Relaxed structures: P4/mbm Nb3Si2(110) on Fm-3m BaSe(100)

4 cells of Nb3Si2(110) on 6 of BaSe(100), with [1-10] along [011]; the film is strained by +0.2% and −1.6% in the plane and +0.7% along its normal. The learned potential PET-MAD placed the film on the substrate, for up to three pairs of terminations. DFT then relaxed up to 6 Å on each side of the interface, with the rest of the substrate held and the rest of the film rigid, and the same atoms of each slab alone.

The interface (36 Ba, 72 Nb, 36 Se and 48 Si atoms), relaxed in r2SCAN+rVV10:
192
Lattice="9.3468 0 0 0 14.0203 0 0 0 46.08" pbc="T T F"
Se 0.002 0.005 7.032
Se 4.675 0.005 7.032
Se 0.002 4.679 7.032
Se 4.675 4.679 7.032
Se 0.002 9.352 7.032
Se 4.675 9.352 7.032
Ba 2.339 2.341 7.054
Ba 7.012 2.341 7.054
Ba 2.339 7.014 7.054
Ba 7.012 7.014 7.054
Ba 2.339 11.687 7.054
Ba 7.012 11.687 7.054
Ba 0.003 0.005 10.284
Ba 4.677 0.005 10.284
Se 2.338 2.343 10.29
Se 7.012 2.343 10.29
Ba 0.003 4.679 10.284
Ba 4.677 4.679 10.284
Se 2.338 7.017 10.29
Se 7.012 7.017 10.29
Ba 0.003 9.352 10.284
Ba 4.677 9.352 10.284
Se 2.338 11.69 10.29
Se 7.012 11.69 10.29
Se 0 0 13.604
Se 4.673 0 13.604
Ba 2.337 2.337 13.604
Ba 7.01 2.337 13.604
Se 0 4.673 13.604
Se 4.673 4.673 13.604
Ba 2.337 7.01 13.604
Ba 7.01 7.01 13.604
Se 0 9.347 13.604
Se 4.673 9.347 13.604
Ba 2.337 11.684 13.604
Ba 7.01 11.684 13.604
Ba 0 0 16.909
Ba 4.673 0 16.909
Se 2.337 2.337 16.909
Se 7.01 2.337 16.909
Ba 0 4.673 16.909
Ba 4.673 4.673 16.909
Se 2.337 7.01 16.909
Se 7.01 7.01 16.909
Ba 0 9.347 16.909
Ba 4.673 9.347 16.909
Se 2.337 11.684 16.909
Se 7.01 11.684 16.909
Ba 7.016 7.007 20.135
Ba 2.322 2.325 20.179
Ba 6.992 2.341 20.161
Se 0.033 4.626 20.2
Se 4.625 4.638 20.212
Se 0.032 9.387 20.201
Se 4.625 9.375 20.212
Ba 2.322 11.689 20.18
Ba 6.992 11.673 20.161
Ba 2.328 7.007 20.277
Se 0.013 14.016 20.255
Se 4.62 14.017 20.288
Se 7.093 6.996 23.177
Se 6.933 2.398 23.307
Se 6.928 11.604 23.309
Ba 9.343 4.668 23.57
Ba 4.779 4.79 23.58
Se 2.352 7.001 23.582
Ba 4.778 9.211 23.581
Ba 9.341 9.335 23.571
Ba 9.033 14.009 23.633
Ba 4.82 14.015 23.701
Se 2.067 1.986 24.433
Se 2.072 12.01 24.433
Si 7.151 1.896 25.818
Si 7.152 12.098 25.82
Si 7.166 5.338 25.943
Si 7.166 8.66 25.944
Nb 2.496 6.997 26.338
Nb 2.465 14.007 26.42
Nb 2.516 3.482 26.531
Nb 2.516 10.511 26.532
Nb 0.192 1.782 26.903
Nb 0.193 12.212 26.903
Nb 4.841 1.77 27.008
Nb 4.814 5.245 27.038
Nb 0.209 5.252 27.041
Nb 0.209 8.742 27.041
Nb 4.814 8.748 27.037
Nb 4.841 12.224 27.008
Nb 7.221 14.007 27.761
Nb 7.216 3.494 27.873
Nb 7.203 6.997 27.932
Nb 7.215 10.5 27.876
Si 2.519 5.294 28.246
Si 2.518 8.699 28.246
Si 2.513 1.728 28.265
Si 2.513 12.266 28.265
Si 6.013 1.726 29.402
Si 8.407 1.728 29.384
Si 5.999 5.232 29.434
Si 8.395 5.235 29.442
Si 5.999 8.761 29.434
Si 8.395 8.758 29.442
Si 6.013 12.268 29.403
Si 8.407 12.266 29.384
Nb 0.919 14.007 29.428
Nb 4.138 14.007 29.441
Nb 0.92 3.489 29.463
Nb 4.133 3.487 29.465
Nb 0.901 6.997 29.48
Nb 4.143 6.996 29.474
Nb 0.92 10.505 29.463
Nb 4.133 10.507 29.465
Si 2.521 1.731 30.643
Si 2.523 5.242 30.645
Si 2.523 8.752 30.645
Si 2.521 12.263 30.643
Nb 7.202 3.475 31.093
Nb 7.195 6.996 31.103
Nb 7.203 10.518 31.093
Nb 7.209 14.007 31.068
Nb 0.186 1.739 31.815
Nb 4.858 1.74 31.818
Nb 0.186 5.244 31.815
Nb 4.858 5.245 31.818
Nb 0.186 8.749 31.815
Nb 4.858 8.75 31.818
Nb 0.186 12.254 31.815
Nb 4.858 12.255 31.818
Nb 2.522 3.492 32.561
Nb 2.522 6.997 32.561
Nb 2.522 10.502 32.561
Nb 2.522 14.007 32.561
Si 7.196 1.739 32.995
Si 7.196 5.244 32.995
Si 7.196 8.749 32.995
Si 7.196 12.254 32.995
Si 1.339 1.722 34.209
Si 3.703 1.758 34.209
Nb 5.594 3.495 34.21
Nb 8.796 3.489 34.208
Si 1.339 5.228 34.209
Si 3.703 5.263 34.209
Nb 5.594 7 34.21
Nb 8.796 6.994 34.208
Si 1.339 8.733 34.209
Si 3.703 8.768 34.209
Nb 5.594 10.505 34.21
Nb 8.796 10.499 34.208
Si 1.339 12.238 34.209
Si 3.703 12.273 34.209
Nb 5.594 14.01 34.21
Nb 8.796 14.005 34.208
Si 7.195 1.739 35.413
Si 7.195 5.244 35.413
Si 7.195 8.749 35.413
Si 7.195 12.254 35.413
Nb 2.521 3.491 35.811
Nb 2.521 6.996 35.811
Nb 2.521 10.501 35.811
Nb 2.521 14.006 35.811
Nb 0.184 1.738 36.586
Nb 4.859 1.738 36.585
Nb 0.184 5.243 36.586
Nb 4.859 5.243 36.585
Nb 0.184 8.748 36.586
Nb 4.859 8.748 36.585
Nb 0.184 12.253 36.586
Nb 4.859 12.253 36.585
Nb 7.193 3.49 37.355
Nb 7.193 6.995 37.355
Nb 7.193 10.5 37.355
Nb 7.193 14.005 37.355
Si 2.522 1.734 37.846
Si 2.522 5.24 37.846
Si 2.522 8.745 37.846
Si 2.522 12.25 37.846
Nb 0.858 3.488 38.687
Nb 4.186 3.489 38.683
Nb 0.858 6.993 38.687
Nb 4.186 6.994 38.683
Nb 0.858 10.498 38.687
Nb 4.186 10.499 38.683
Nb 0.858 14.003 38.687
Nb 4.186 14.004 38.683
Si 6.019 1.738 39.083
Si 8.371 1.738 39.077
Si 6.019 5.243 39.083
Si 8.371 5.243 39.077
Si 6.019 8.748 39.083
Si 8.371 8.748 39.077
Si 6.019 12.253 39.083
Si 8.371 12.253 39.077

The strained slab of P4/mbm Nb3Si2(110) alone (72 Nb and 48 Si atoms), relaxed in r2SCAN+rVV10:
120
Lattice="9.3468 0 0 0 14.0203 0 0 0 26.88" pbc="T T F"
Si 7.186 1.736 6.837
Si 7.186 5.242 6.837
Si 7.186 8.747 6.837
Si 7.186 12.252 6.837
Nb 2.512 3.489 7.449
Nb 2.512 6.994 7.449
Nb 2.512 10.499 7.449
Nb 2.512 14.004 7.449
Nb 0.209 1.736 7.917
Nb 4.816 1.736 7.917
Nb 0.209 5.241 7.917
Nb 4.816 5.241 7.917
Nb 0.209 8.746 7.917
Nb 4.816 8.746 7.917
Nb 0.209 12.252 7.917
Nb 4.816 12.251 7.917
Nb 7.184 3.489 8.803
Nb 7.184 6.994 8.803
Nb 7.184 10.499 8.803
Nb 7.184 14.004 8.803
Si 2.512 1.736 9.186
Si 2.512 5.241 9.186
Si 2.512 8.746 9.186
Si 2.512 12.251 9.186
Si 5.982 1.736 10.344
Si 8.387 1.736 10.343
Si 5.982 5.241 10.344
Si 8.387 5.241 10.343
Si 5.982 8.746 10.344
Si 8.387 8.746 10.343
Si 5.982 12.252 10.344
Si 8.387 12.251 10.343
Nb 0.907 3.489 10.404
Nb 4.117 3.489 10.405
Nb 0.907 6.994 10.404
Nb 4.117 6.994 10.405
Nb 0.907 10.499 10.404
Nb 4.117 10.499 10.405
Nb 0.907 14.004 10.404
Nb 4.117 14.004 10.405
Si 2.512 1.736 11.574
Si 2.512 5.241 11.574
Si 2.512 8.747 11.574
Si 2.512 12.252 11.574
Nb 7.185 3.489 12.024
Nb 7.185 6.994 12.024
Nb 7.185 10.499 12.024
Nb 7.185 14.004 12.024
Nb 0.176 1.736 12.751
Nb 4.848 1.737 12.754
Nb 0.176 5.241 12.751
Nb 4.848 5.242 12.754
Nb 0.176 8.746 12.751
Nb 4.848 8.747 12.754
Nb 0.176 12.251 12.751
Nb 4.848 12.252 12.754
Nb 2.511 3.489 13.497
Nb 2.511 6.994 13.497
Nb 2.511 10.499 13.497
Nb 2.511 14.004 13.497
Si 7.186 1.736 13.93
Si 7.186 5.241 13.93
Si 7.186 8.746 13.93
Si 7.186 12.251 13.93
Si 1.328 1.72 15.144
Si 3.692 1.755 15.145
Nb 5.583 3.492 15.146
Nb 8.785 3.487 15.144
Si 1.328 5.225 15.144
Si 3.692 5.26 15.145
Nb 5.583 6.997 15.146
Nb 8.785 6.992 15.144
Si 1.328 8.73 15.144
Si 3.692 8.765 15.145
Nb 5.583 10.502 15.146
Nb 8.785 10.497 15.144
Si 1.328 12.235 15.144
Si 3.692 12.27 15.145
Nb 5.583 14.007 15.146
Nb 8.785 14.002 15.144
Si 7.184 1.736 16.349
Si 7.184 5.241 16.349
Si 7.184 8.746 16.349
Si 7.184 12.251 16.349
Nb 2.51 3.488 16.746
Nb 2.51 6.993 16.746
Nb 2.51 10.498 16.746
Nb 2.51 14.003 16.746
Nb 0.174 1.735 17.522
Nb 4.848 1.735 17.52
Nb 0.174 5.24 17.522
Nb 4.848 5.241 17.52
Nb 0.174 8.745 17.522
Nb 4.848 8.746 17.52
Nb 0.174 12.25 17.522
Nb 4.848 12.251 17.52
Nb 7.183 3.487 18.291
Nb 7.183 6.993 18.291
Nb 7.183 10.498 18.291
Nb 7.183 14.003 18.291
Si 2.511 1.732 18.782
Si 2.511 5.237 18.782
Si 2.511 8.742 18.782
Si 2.511 12.247 18.782
Nb 0.848 3.485 19.623
Nb 4.175 3.486 19.619
Nb 0.848 6.99 19.623
Nb 4.175 6.991 19.619
Nb 0.848 10.495 19.623
Nb 4.175 10.496 19.619
Nb 0.848 14 19.623
Nb 4.175 14.001 19.619
Si 6.008 1.735 20.018
Si 8.361 1.735 20.012
Si 6.008 5.24 20.018
Si 8.361 5.24 20.012
Si 6.008 8.745 20.018
Si 8.361 8.745 20.012
Si 6.008 12.25 20.018
Si 8.361 12.25 20.012

The interface (36 Ba, 72 Nb, 36 Se and 48 Si atoms), relaxed in r2SCAN+rVV10:
192
Lattice="9.3468 0 0 0 14.0203 0 0 0 46.08" pbc="T T F"
Se 0.002 0.005 6.934
Se 4.675 0.005 6.934
Se 0.002 4.679 6.934
Se 4.675 4.679 6.934
Se 0.002 9.352 6.934
Se 4.675 9.352 6.934
Ba 2.339 2.341 6.957
Ba 7.012 2.341 6.957
Ba 2.339 7.014 6.957
Ba 7.012 7.014 6.957
Ba 2.339 11.687 6.957
Ba 7.012 11.687 6.957
Ba 0.003 0.005 10.187
Ba 4.677 0.005 10.187
Se 2.338 2.343 10.192
Se 7.012 2.343 10.192
Ba 0.003 4.679 10.187
Ba 4.677 4.679 10.187
Se 2.338 7.017 10.192
Se 7.012 7.017 10.192
Ba 0.003 9.352 10.187
Ba 4.677 9.352 10.187
Se 2.338 11.69 10.192
Se 7.012 11.69 10.192
Se 0 0 13.507
Se 4.673 0 13.507
Ba 2.337 2.337 13.507
Ba 7.01 2.337 13.507
Se 0 4.673 13.507
Se 4.673 4.673 13.507
Ba 2.337 7.01 13.507
Ba 7.01 7.01 13.507
Se 0 9.347 13.507
Se 4.673 9.347 13.507
Ba 2.337 11.684 13.507
Ba 7.01 11.684 13.507
Ba 0 0 16.812
Ba 4.673 0 16.812
Se 2.337 2.337 16.812
Se 7.01 2.337 16.812
Ba 0 4.673 16.812
Ba 4.673 4.673 16.812
Se 2.337 7.01 16.812
Se 7.01 7.01 16.812
Ba 0 9.347 16.812
Ba 4.673 9.347 16.812
Se 2.337 11.684 16.812
Se 7.01 11.684 16.812
Se 4.669 9.341 20.031
Se 9.342 9.341 20.037
Se 4.669 0.021 20.15
Ba 2.306 2.332 20.124
Ba 7.032 2.332 20.126
Se 4.669 4.642 20.149
Se 9.342 4.671 20.103
Ba 2.328 7.013 20.103
Ba 7.01 7.013 20.104
Ba 2.328 11.67 20.104
Ba 7.01 11.67 20.104
Se 9.342 14.012 20.104
Ba 4.663 9.337 23.245
Ba 9.338 9.335 23.314
Ba 4.662 0.108 23.435
Ba 4.662 4.544 23.433
Ba 9.336 4.861 23.375
Se 2.265 7.101 23.354
Se 7.062 7.103 23.356
Se 2.264 11.57 23.354
Se 7.063 11.568 23.356
Ba 9.336 13.813 23.375
Se 2.098 2.327 23.56
Se 7.229 2.328 23.567
Si 3.546 2.321 26.132
Si 5.76 2.32 26.133
Si 3.506 5.769 26.181
Si 5.801 5.769 26.182
Nb 1.708 7.528 26.236
Nb 7.6 7.527 26.231
Si 3.479 9.331 26.212
Si 5.83 9.331 26.213
Nb 1.708 11.135 26.236
Nb 7.6 11.135 26.231
Si 3.507 12.893 26.181
Si 5.801 12.893 26.182
Nb 1.699 0.647 26.446
Nb 7.609 0.648 26.444
Nb 1.699 3.994 26.444
Nb 7.609 3.993 26.441
Si 9.326 9.331 27.04
Si 9.326 5.81 27.13
Si 9.326 12.852 27.131
Si 9.327 2.321 27.28
Nb 4.654 7.571 27.819
Nb 4.654 11.091 27.819
Nb 4.653 0.584 27.881
Nb 4.653 4.057 27.88
Nb 2.285 5.834 28.524
Nb 7.021 5.833 28.524
Nb 2.264 9.331 28.513
Nb 7.042 9.331 28.513
Nb 2.285 12.828 28.524
Nb 7.021 12.829 28.524
Nb 2.308 2.321 28.552
Nb 6.998 2.321 28.551
Nb 9.326 7.587 29.216
Nb 9.326 11.075 29.216
Nb 9.326 0.553 29.283
Nb 9.326 4.089 29.283
Si 4.653 2.321 29.743
Si 4.653 5.834 29.717
Si 4.653 9.331 29.699
Si 4.653 12.828 29.718
Nb 3.052 0.571 30.916
Nb 6.254 0.565 30.914
Si 1.161 2.339 30.915
Si 8.144 2.304 30.915
Nb 3.052 4.076 30.916
Nb 6.254 4.071 30.914
Si 1.161 5.844 30.915
Si 8.144 5.809 30.915
Nb 3.052 7.581 30.916
Nb 6.254 7.576 30.914
Si 1.161 9.349 30.915
Si 8.144 9.314 30.915
Nb 3.052 11.086 30.916
Nb 6.254 11.081 30.914
Si 8.144 12.819 30.915
Si 1.161 12.854 30.915
Si 4.655 2.32 32.129
Si 4.655 5.825 32.129
Si 4.655 9.33 32.129
Si 4.655 12.835 32.129
Nb 9.326 0.566 32.563
Nb 9.326 4.071 32.563
Nb 9.326 7.577 32.563
Nb 9.326 11.082 32.563
Nb 2.318 2.32 33.305
Nb 6.99 2.321 33.308
Nb 2.318 5.825 33.305
Nb 6.99 5.826 33.308
Nb 2.318 9.33 33.305
Nb 6.99 9.331 33.308
Nb 2.318 12.835 33.305
Nb 6.99 12.836 33.308
Nb 4.655 0.568 34.028
Nb 4.655 4.073 34.028
Nb 4.655 7.578 34.028
Nb 4.655 11.083 34.028
Si 9.327 2.319 34.463
Si 9.327 5.824 34.463
Si 9.327 9.329 34.463
Si 9.327 12.834 34.463
Nb 1.576 0.568 35.636
Nb 7.733 0.567 35.64
Nb 1.576 4.073 35.636
Nb 7.733 4.072 35.64
Nb 1.576 7.578 35.636
Nb 7.733 7.577 35.64
Nb 1.576 11.083 35.636
Nb 7.733 11.082 35.64
Si 3.453 2.321 35.698
Si 5.854 2.32 35.701
Si 3.453 5.826 35.698
Si 5.854 5.825 35.701
Si 3.453 9.331 35.698
Si 5.854 9.33 35.701
Si 3.453 12.836 35.698
Si 5.854 12.835 35.701
Si 9.332 2.317 36.834
Si 9.332 5.822 36.834
Si 9.332 9.327 36.834
Si 9.332 12.832 36.834
Nb 4.651 0.567 37.23
Nb 4.651 4.072 37.23
Nb 4.651 7.577 37.23
Nb 4.651 11.082 37.23
Nb 2.284 2.319 38.1
Nb 7.036 2.317 38.099
Nb 2.284 5.824 38.1
Nb 7.036 5.822 38.099
Nb 2.284 9.329 38.1
Nb 7.036 9.327 38.099
Nb 2.284 12.835 38.1
Nb 7.036 12.832 38.099
Nb 9.329 0.564 38.594
Nb 9.329 4.069 38.594
Nb 9.329 7.575 38.594
Nb 9.329 11.08 38.594
Si 4.661 2.323 39.197
Si 4.661 5.828 39.197
Si 4.661 9.333 39.197
Si 4.661 12.838 39.197

The strained slab of P4/mbm Nb3Si2(110) alone (72 Nb and 48 Si atoms), relaxed in r2SCAN+rVV10:
120
Lattice="9.3468 0 0 0 14.0203 0 0 0 26.88" pbc="T T F"
Si 3.503 2.321 6.843
Si 5.797 2.321 6.843
Si 3.503 5.826 6.843
Si 5.797 5.826 6.843
Si 3.503 9.331 6.843
Si 5.797 9.331 6.843
Si 3.503 12.836 6.843
Si 5.797 12.836 6.843
Nb 1.681 0.569 7.281
Nb 7.618 0.568 7.281
Nb 1.681 4.074 7.281
Nb 7.618 4.073 7.281
Nb 1.681 7.579 7.282
Nb 7.618 7.578 7.281
Nb 1.681 11.084 7.281
Nb 7.618 11.084 7.281
Si 9.323 2.321 8.063
Si 9.323 5.826 8.063
Si 9.323 9.331 8.063
Si 9.323 12.836 8.063
Nb 4.65 0.568 8.627
Nb 4.65 4.073 8.627
Nb 4.65 7.579 8.627
Nb 4.65 11.084 8.627
Nb 2.307 2.321 9.332
Nb 6.992 2.321 9.332
Nb 2.307 5.826 9.332
Nb 6.992 5.826 9.332
Nb 2.307 9.332 9.332
Nb 6.992 9.331 9.332
Nb 2.307 12.837 9.332
Nb 6.992 12.836 9.332
Nb 9.323 0.569 10.128
Nb 9.323 4.074 10.128
Nb 9.323 7.579 10.128
Nb 9.323 11.084 10.128
Si 4.649 2.321 10.521
Si 4.649 5.826 10.521
Si 4.649 9.331 10.521
Si 4.649 12.836 10.521
Nb 3.049 0.571 11.738
Nb 6.251 0.566 11.735
Si 1.158 2.339 11.736
Si 8.14 2.304 11.736
Nb 3.049 4.076 11.738
Nb 6.251 4.071 11.735
Si 1.158 5.844 11.736
Si 8.14 5.809 11.736
Nb 3.049 7.581 11.738
Nb 6.251 7.576 11.735
Si 1.158 9.35 11.736
Si 8.14 9.314 11.736
Nb 3.049 11.086 11.738
Nb 6.251 11.081 11.735
Si 8.14 12.819 11.736
Si 1.158 12.855 11.736
Si 4.651 2.32 12.95
Si 4.651 5.825 12.95
Si 4.651 9.33 12.95
Si 4.651 12.835 12.95
Nb 9.322 0.567 13.385
Nb 9.322 4.072 13.385
Nb 9.322 7.577 13.385
Nb 9.322 11.082 13.385
Nb 2.315 2.32 14.126
Nb 6.987 2.321 14.129
Nb 2.315 5.825 14.126
Nb 6.987 5.826 14.129
Nb 2.315 9.33 14.126
Nb 6.987 9.331 14.129
Nb 2.315 12.835 14.126
Nb 6.987 12.836 14.129
Nb 4.652 0.568 14.85
Nb 4.652 4.073 14.85
Nb 4.652 7.578 14.85
Nb 4.652 11.083 14.85
Si 9.324 2.319 15.284
Si 9.324 5.824 15.284
Si 9.324 9.329 15.284
Si 9.324 12.834 15.284
Nb 1.573 0.568 16.457
Nb 7.73 0.567 16.461
Si 3.45 2.321 16.519
Si 5.851 2.32 16.523
Nb 1.573 4.073 16.457
Nb 7.73 4.072 16.461
Si 3.45 5.826 16.519
Si 5.851 5.825 16.523
Nb 1.573 7.578 16.457
Nb 7.73 7.577 16.461
Si 3.45 9.331 16.519
Si 5.851 9.33 16.523
Nb 1.573 11.083 16.457
Nb 7.73 11.082 16.461
Si 3.45 12.837 16.519
Si 5.851 12.835 16.523
Si 9.329 2.317 17.656
Si 9.329 5.822 17.656
Si 9.329 9.327 17.656
Si 9.329 12.832 17.656
Nb 4.648 0.567 18.051
Nb 4.648 4.072 18.051
Nb 4.648 7.577 18.051
Nb 4.648 11.082 18.051
Nb 2.281 2.32 18.921
Nb 7.032 2.317 18.92
Nb 2.281 5.825 18.921
Nb 7.032 5.822 18.92
Nb 2.281 9.33 18.921
Nb 7.032 9.327 18.92
Nb 2.281 12.835 18.921
Nb 7.032 12.832 18.92
Nb 9.325 0.565 19.415
Nb 9.325 4.07 19.415
Nb 9.325 7.575 19.415
Nb 9.325 11.08 19.415
Si 4.658 2.323 20.018
Si 4.658 5.828 20.018
Si 4.658 9.333 20.018
Si 4.658 12.838 20.018

The interface (36 Ba, 72 Nb, 36 Se and 48 Si atoms), relaxed in r2SCAN+rVV10:
192
Lattice="9.3468 0 0 0 14.0203 0 0 0 48" pbc="T T F"
Se 0.002 0.005 7.367
Se 4.675 0.005 7.367
Ba 2.339 2.341 7.39
Ba 7.012 2.341 7.39
Se 0.002 4.679 7.367
Se 4.675 4.679 7.367
Ba 2.339 7.014 7.39
Ba 7.012 7.014 7.39
Se 0.002 9.352 7.367
Se 4.675 9.352 7.367
Ba 2.339 11.687 7.39
Ba 7.012 11.687 7.39
Ba 0.003 0.005 10.62
Ba 4.677 0.005 10.62
Se 2.338 2.343 10.625
Se 7.012 2.343 10.625
Ba 0.003 4.679 10.62
Ba 4.677 4.679 10.62
Se 2.338 7.017 10.625
Se 7.012 7.017 10.625
Ba 0.003 9.352 10.62
Ba 4.677 9.352 10.62
Se 2.338 11.69 10.625
Se 7.012 11.69 10.625
Se 0 0 13.94
Se 4.673 0 13.94
Ba 2.337 2.337 13.94
Ba 7.01 2.337 13.94
Se 0 4.673 13.94
Se 4.673 4.673 13.94
Ba 2.337 7.01 13.94
Ba 7.01 7.01 13.94
Se 0 9.347 13.94
Se 4.673 9.347 13.94
Ba 2.337 11.684 13.94
Ba 7.01 11.684 13.94
Ba 0 0 17.245
Ba 4.673 0 17.245
Se 2.337 2.337 17.245
Se 7.01 2.337 17.245
Ba 0 4.673 17.245
Ba 4.673 4.673 17.245
Se 2.337 7.01 17.245
Se 7.01 7.01 17.245
Ba 0 9.347 17.245
Ba 4.673 9.347 17.245
Se 2.337 11.684 17.245
Se 7.01 11.684 17.245
Se 4.699 9.344 20.439
Se 4.714 0.006 20.502
Ba 2.295 2.334 20.535
Se 4.714 4.662 20.502
Ba 2.303 6.99 20.513
Ba 2.303 11.698 20.513
Se 9.318 0 20.64
Ba 7.051 2.334 20.587
Se 9.318 4.668 20.64
Ba 7.049 7.014 20.57
Se 0.005 9.344 20.588
Ba 7.05 11.674 20.57
Ba 4.552 9.342 23.583
Ba 4.567 0.024 23.698
Se 2.314 2.332 23.73
Ba 4.567 4.639 23.698
Se 2.348 6.979 23.708
Se 2.348 11.704 23.708
Se 7.062 7.124 23.918
Se 7.062 11.557 23.919
Ba 0.167 9.342 24.008
Ba 0.129 4.704 24.139
Ba 0.129 13.98 24.141
Se 7.069 2.331 24.19
Nb 6.78 7.501 26.545
Nb 6.78 11.175 26.546
Nb 6.702 0.719 26.745
Si 4.638 2.328 26.668
Nb 6.702 3.937 26.745
Si 4.85 5.814 26.675
Si 4.945 9.338 26.677
Si 4.849 12.862 26.674
Si 8.531 5.766 27.492
Si 8.519 9.338 27.465
Si 8.531 12.91 27.493
Si 8.593 2.327 27.576
Nb 3.799 0.553 28.33
Nb 3.799 4.102 28.33
Nb 3.847 7.593 28.28
Nb 3.847 11.083 28.281
Nb 1.533 2.328 28.785
Nb 1.502 5.833 28.772
Nb 1.508 9.338 28.767
Nb 1.502 12.842 28.772
Nb 6.189 2.328 28.909
Nb 6.207 5.823 28.914
Nb 6.222 9.338 28.91
Nb 6.207 12.853 28.914
Nb 8.606 7.582 29.544
Nb 8.606 11.094 29.544
Nb 8.616 0.572 29.602
Nb 8.616 4.082 29.602
Si 3.843 2.328 30.097
Si 3.843 5.853 30.088
Si 3.85 9.338 30.074
Si 3.843 12.822 30.088
Si 0.429 2.328 31.226
Si 7.401 2.328 31.247
Si 0.426 5.842 31.217
Si 7.401 5.836 31.246
Si 0.421 9.338 31.206
Si 7.403 9.338 31.24
Si 0.426 12.833 31.218
Si 7.401 12.839 31.246
Nb 2.297 0.57 31.3
Nb 5.503 0.574 31.266
Nb 2.297 4.086 31.3
Nb 5.503 4.082 31.266
Nb 2.296 7.592 31.289
Nb 5.509 7.586 31.257
Nb 2.296 11.084 31.289
Nb 5.509 11.09 31.257
Si 3.908 2.328 32.46
Si 3.908 5.833 32.46
Si 3.908 9.338 32.46
Si 3.908 12.843 32.46
Nb 8.58 0.574 32.895
Nb 8.58 4.079 32.895
Nb 8.58 7.584 32.895
Nb 8.58 11.089 32.895
Nb 1.572 2.328 33.636
Nb 6.244 2.329 33.639
Nb 1.572 5.833 33.636
Nb 6.244 5.834 33.639
Nb 1.572 9.338 33.636
Nb 6.244 9.339 33.639
Nb 1.572 12.843 33.636
Nb 6.244 12.844 33.639
Nb 3.907 0.576 34.382
Nb 3.907 4.081 34.382
Nb 3.907 7.586 34.382
Nb 3.907 11.091 34.382
Si 8.582 2.328 34.816
Si 8.582 5.833 34.816
Si 8.582 9.338 34.816
Si 8.582 12.843 34.816
Nb 0.85 0.576 35.971
Nb 6.981 0.576 35.978
Si 2.719 2.329 36.047
Si 5.074 2.328 36.02
Nb 0.85 4.081 35.971
Nb 6.981 4.081 35.978
Si 2.719 5.835 36.047
Si 5.074 5.833 36.02
Nb 0.85 7.586 35.971
Nb 6.981 7.586 35.978
Si 2.719 9.34 36.047
Si 5.074 9.338 36.02
Nb 0.85 11.091 35.971
Nb 6.981 11.091 35.978
Si 2.719 12.845 36.047
Si 5.074 12.843 36.02
Si 8.626 2.327 37.183
Si 8.626 5.832 37.183
Si 8.626 9.337 37.183
Si 8.626 12.842 37.183
Nb 3.879 0.575 37.672
Nb 3.879 4.08 37.672
Nb 3.879 7.585 37.672
Nb 3.879 11.09 37.672
Nb 6.269 2.325 38.346
Nb 6.269 5.83 38.346
Nb 6.269 9.335 38.346
Nb 6.269 12.841 38.346
Nb 1.598 2.327 38.442
Nb 1.598 5.832 38.442
Nb 1.598 9.337 38.442
Nb 1.598 12.843 38.442
Nb 8.62 0.573 39.001
Nb 8.62 4.078 39.001
Nb 8.62 7.583 39.001
Nb 8.62 11.088 39.001
Si 3.902 2.326 39.716
Si 3.902 5.831 39.716
Si 3.902 9.336 39.716
Si 3.902 12.841 39.716
Nb 5.744 0.574 40.473
Nb 5.744 4.079 40.473
Nb 5.744 7.584 40.473
Nb 5.744 11.089 40.473
Si 7.64 2.325 40.669
Si 7.64 5.83 40.669
Si 7.64 9.335 40.669
Si 7.64 12.84 40.669
